Relaxed point defects in Ba4HfSb4 (P-43n)

Each is one defect in a periodic cell, named by the atoms that it adds and removes. Nearby atoms may have rearranged, and its site needn't be the most stable one. Unless it was free, the lattice is the bulk crystal's, which may come from another functional.

One Hf vacancy (Ba64Hf15Sb64, charge -4), relaxed in r2SCAN+rVV10:
143
Lattice="14.3873 14.3873 0 14.3873 0 -14.3873 0 14.3873 -14.3873" pbc="T T T"
Ba 19.843 19.954 -26.997
Ba 22.929 23.572 -26.653
Ba 26.671 26.658 -26.688
Ba 16.505 16.523 -26.641
Ba 16.368 13.013 -23.7
Ba 12.422 15.78 -23.677
Ba 23.608 19.479 -23.744
Ba 19.466 23.714 -23.715
Ba 16.487 20.206 -23.562
Ba 26.655 22.953 -23.563
Sb 12.709 12.329 -23.187
Sb 20.003 20.014 -23.208
Sb 16.051 16.434 -23.104
Sb 23.19 23.194 -23.137
Ba 19.614 16.542 -23.015
Ba 23.547 26.677 -22.975
Hf 14.384 10.79 -21.613
Hf 21.575 21.586 -21.579
Hf 14.382 17.983 -21.547
Ba 9.16 16.485 -20.186
Ba 23.557 16.506 -20.198
Ba 19.599 26.65 -20.205
Ba 19.613 12.23 -20.148
Sb 16.049 12.346 -20.058
Sb 12.785 9.265 -19.959
Sb 12.712 16.438 -19.973
Sb 23.188 19.994 -19.984
Sb 19.979 23.16 -19.957
Sb 15.959 19.517 -19.871
Ba 16.49 8.571 -19.599
Ba 12.263 20.205 -19.599
Ba 26.711 20.196 -19.572
Ba 16.484 22.968 -19.64
Sb 8.872 12.781 -19.526
Ba 12.422 12.99 -19.48
Ba 16.368 15.765 -19.458
Sb 19.918 15.964 -19.543
Ba 19.478 19.468 -19.492
Ba 23.686 23.667 -19.464
Hf 7.197 14.353 -17.984
Hf 21.59 14.389 -17.991
Ba 16.503 12.253 -16.52
Sb 5.617 12.673 -16.456
Sb 20.036 12.682 -16.485
Sb 8.797 16.011 -16.464
Sb 23.194 16.058 -16.464
Ba 12.283 16.5 -16.472
Ba 26.747 16.547 -16.49
Ba 8.537 19.59 -16.505
Ba 22.995 19.613 -16.491
Ba 20.205 23.538 -16.489
Ba 16.489 26.687 -16.498
Ba 13.039 9.311 -16.378
Ba 12.972 23.683 -16.355
Ba 15.763 19.479 -16.346
Ba 19.845 8.818 -16.161
Sb 16.368 8.906 -16.246
Sb 16.45 23.16 -16.067
Ba 16.117 5.418 -16.011
Sb 12.371 5.623 -16.046
Sb 9.252 8.857 -15.957
Sb 12.778 12.828 -15.997
Sb 15.989 16.01 -15.968
Sb 19.518 19.898 -15.963
Sb 12.329 20.008 -16.049
Ba 9.314 12.406 -15.76
Ba 23.642 12.379 -15.769
Ba 19.484 16.327 -15.773
Ba 5.092 16.367 -15.763
Hf 10.824 7.193 -14.385
Hf 0.005 14.386 -14.381
Hf 14.393 14.387 -14.392
Hf 10.755 21.58 -14.386
Hf 17.985 21.581 -14.386
Ba 5.098 12.446 -13.001
Ba 19.48 12.405 -13.011
Ba 9.256 16.396 -13.006
Ba 23.703 16.37 -13.013
Sb 12.78 1.556 -12.772
Sb 9.245 5.533 -12.815
Sb 5.137 8.873 -12.81
Ba 16.123 8.969 -12.762
Sb 1.601 12.769 -12.801
Sb 15.964 12.755 -12.823
Sb 12.781 15.981 -12.797
Sb 9.2 19.923 -12.821
Sb 12.379 8.76 -12.729
Sb 19.602 9.051 -12.673
Sb 16.442 20.006 -12.71
Sb 12.336 23.15 -12.726
Sb 16.363 5.483 -12.527
Ba 13.038 5.07 -12.397
Ba 12.969 19.474 -12.421
Ba 15.768 23.687 -12.43
Ba 8.612 9.161 -12.279
Ba 12.36 12.224 -12.285
Sb 8.805 12.716 -12.311
Sb 23.183 12.766 -12.312
Sb 5.65 16.09 -12.291
Sb 20.007 16.098 -12.32
Ba 16.49 16.477 -12.276
Ba 20.2 19.622 -12.281
Hf 7.203 14.385 -10.782
Hf 21.584 14.421 -10.789
Ba 9.296 5.108 -9.307
Ba 5.093 9.304 -9.281
Ba 16.354 12.956 -9.349
Ba 12.413 15.768 -9.311
Sb 8.873 1.608 -9.248
Ba 12.328 8.574 -9.204
Sb 5.531 12.807 -9.232
Sb 19.917 12.864 -9.237
Sb 8.879 15.958 -9.242
Ba 16.481 20.197 -9.136
Sb 1.577 9.265 -8.905
Sb 15.934 9.292 -8.898
Sb 12.774 19.502 -8.867
Sb 12.781 5.115 -8.818
Sb 5.59 5.609 -8.811
Sb 8.802 8.781 -8.784
Sb 12.704 12.336 -8.764
Sb 16.051 16.427 -8.772
Ba 9.17 12.268 -8.576
Ba 19.6 16.508 -8.569
Hf 7.187 7.187 -7.192
Hf 14.379 10.797 -7.191
Hf 14.378 17.977 -7.196
Sb 8.799 5.581 -5.633
Sb 5.617 8.756 -5.56
Sb 16.047 12.353 -5.615
Sb 12.706 16.431 -5.624
Sb 1.542 5.101 -5.492
Sb 12.776 9.266 -5.524
Sb 5.53 1.519 -5.151
Ba 5.074 5.058 -5.057
Sb 8.879 12.819 -5.147
Ba 12.413 13.001 -5.073
Ba 9.222 9.296 -5.029
Ba 16.354 15.823 -5.036
Sb 5.207 5.333 -1.709
Sb 1.577 1.632 -1.562
Sb 9.205 8.854 -1.566
Sb 12.779 12.79 -1.586

One Hf vacancy (Ba64Hf15Sb64, charge -3, atomic moments summing to 0.4 μB), relaxed in r2SCAN+rVV10:
143
Lattice="14.3873 14.3873 0 14.3873 0 -14.3873 0 14.3873 -14.3873" pbc="T T T"
Ba 19.931 19.883 -26.956
Ba 22.927 23.548 -26.663
Ba 26.67 26.66 -26.682
Ba 16.516 16.505 -26.648
Ba 16.366 13.01 -23.699
Ba 12.424 15.777 -23.674
Ba 23.62 19.473 -23.738
Ba 19.457 23.707 -23.683
Ba 26.655 22.956 -23.561
Ba 16.504 20.215 -23.529
Sb 12.709 12.328 -23.183
Sb 20.009 20.007 -23.208
Sb 16.054 16.437 -23.116
Sb 23.184 23.195 -23.145
Ba 19.62 16.532 -23.007
Ba 23.548 26.678 -22.973
Hf 14.385 10.791 -21.609
Hf 14.385 17.983 -21.555
Hf 21.577 21.584 -21.579
Ba 19.616 12.238 -20.153
Ba 9.161 16.48 -20.19
Ba 23.557 16.503 -20.199
Ba 19.602 26.651 -20.2
Sb 16.049 12.349 -20.054
Sb 12.714 16.439 -19.982
Sb 23.189 19.995 -19.983
Sb 19.979 23.157 -19.958
Sb 12.789 9.266 -19.948
Sb 15.96 19.516 -19.873
Ba 16.497 8.572 -19.612
Ba 12.264 20.201 -19.6
Ba 26.711 20.192 -19.58
Ba 16.484 22.969 -19.623
Sb 8.873 12.783 -19.527
Ba 12.422 12.993 -19.482
Ba 16.367 15.77 -19.458
Sb 19.915 15.964 -19.536
Ba 19.478 19.469 -19.482
Ba 23.685 23.671 -19.466
Hf 7.198 14.355 -17.986
Hf 21.588 14.388 -17.987
Ba 16.507 12.275 -16.52
Sb 5.621 12.671 -16.456
Sb 20.034 12.68 -16.478
Sb 8.797 16.018 -16.467
Sb 23.191 16.059 -16.46
Ba 12.286 16.5 -16.48
Ba 26.742 16.542 -16.494
Ba 8.538 19.596 -16.499
Ba 22.988 19.612 -16.49
Ba 20.205 23.535 -16.487
Ba 16.491 26.678 -16.494
Ba 13.042 9.306 -16.368
Ba 12.98 23.682 -16.352
Ba 15.764 19.48 -16.345
Ba 19.899 8.847 -16.214
Sb 16.402 8.891 -16.209
Ba 16.068 5.387 -16.064
Sb 12.322 20.006 -16.05
Sb 16.45 23.159 -16.061
Sb 12.38 5.622 -16.048
Sb 9.258 8.857 -15.958
Sb 12.784 12.823 -15.999
Sb 15.989 16.01 -15.969
Sb 19.518 19.9 -15.963
Ba 9.316 12.406 -15.765
Ba 23.647 12.382 -15.774
Ba 5.086 16.343 -15.764
Ba 19.484 16.338 -15.775
Hf 10.831 7.194 -14.388
Hf 0.006 14.388 -14.38
Hf 14.393 14.389 -14.392
Hf 10.749 21.578 -14.389
Hf 17.985 21.58 -14.386
Ba 5.098 12.432 -13.001
Ba 19.462 12.422 -13.019
Ba 9.263 16.384 -13.004
Ba 23.704 16.364 -13.011
Sb 12.789 1.57 -12.769
Sb 9.258 5.53 -12.816
Sb 5.138 8.866 -12.811
Sb 1.602 12.771 -12.799
Sb 15.959 12.759 -12.816
Sb 12.784 15.985 -12.799
Sb 9.199 19.915 -12.82
Sb 12.38 8.766 -12.726
Ba 16.033 9.035 -12.719
Sb 19.551 8.998 -12.699
Sb 16.444 20.007 -12.713
Sb 12.321 23.152 -12.725
Sb 16.417 5.529 -12.553
Ba 13.042 5.089 -12.413
Ba 12.979 19.474 -12.423
Ba 15.766 23.684 -12.431
Ba 8.602 9.16 -12.28
Ba 12.349 12.236 -12.281
Sb 8.798 12.713 -12.316
Sb 23.172 12.742 -12.314
Sb 5.648 16.087 -12.298
Sb 20.008 16.093 -12.321
Ba 16.49 16.487 -12.278
Ba 20.203 19.622 -12.285
Hf 7.2 14.383 -10.785
Hf 21.583 14.411 -10.79
Sb 8.874 1.6 -9.255
Ba 9.296 5.103 -9.307
Ba 5.093 9.3 -9.29
Ba 16.349 12.965 -9.339
Ba 12.413 15.767 -9.312
Ba 12.321 8.58 -9.194
Sb 5.525 12.805 -9.239
Sb 19.914 12.854 -9.24
Sb 8.877 15.954 -9.245
Ba 16.484 20.198 -9.148
Sb 1.577 9.266 -8.904
Sb 15.935 9.288 -8.898
Sb 12.781 19.506 -8.87
Sb 12.791 5.118 -8.833
Sb 5.592 5.609 -8.815
Sb 8.799 8.779 -8.787
Sb 12.704 12.333 -8.759
Sb 16.056 16.434 -8.774
Ba 9.168 12.267 -8.574
Ba 19.603 16.508 -8.573
Hf 7.187 7.186 -7.194
Hf 14.381 10.794 -7.188
Hf 14.382 17.981 -7.196
Sb 8.796 5.577 -5.629
Sb 5.617 8.76 -5.566
Sb 16.051 12.349 -5.612
Sb 12.708 16.435 -5.627
Sb 1.545 5.108 -5.49
Sb 12.78 9.262 -5.519
Sb 5.531 1.522 -5.152
Ba 5.072 5.058 -5.073
Sb 8.875 12.82 -5.144
Ba 12.411 13.004 -5.072
Ba 9.228 9.298 -5.034
Ba 16.352 15.819 -5.044
Sb 5.179 5.349 -1.682
Sb 1.576 1.632 -1.564
Sb 9.197 8.854 -1.566
Sb 12.782 12.787 -1.581
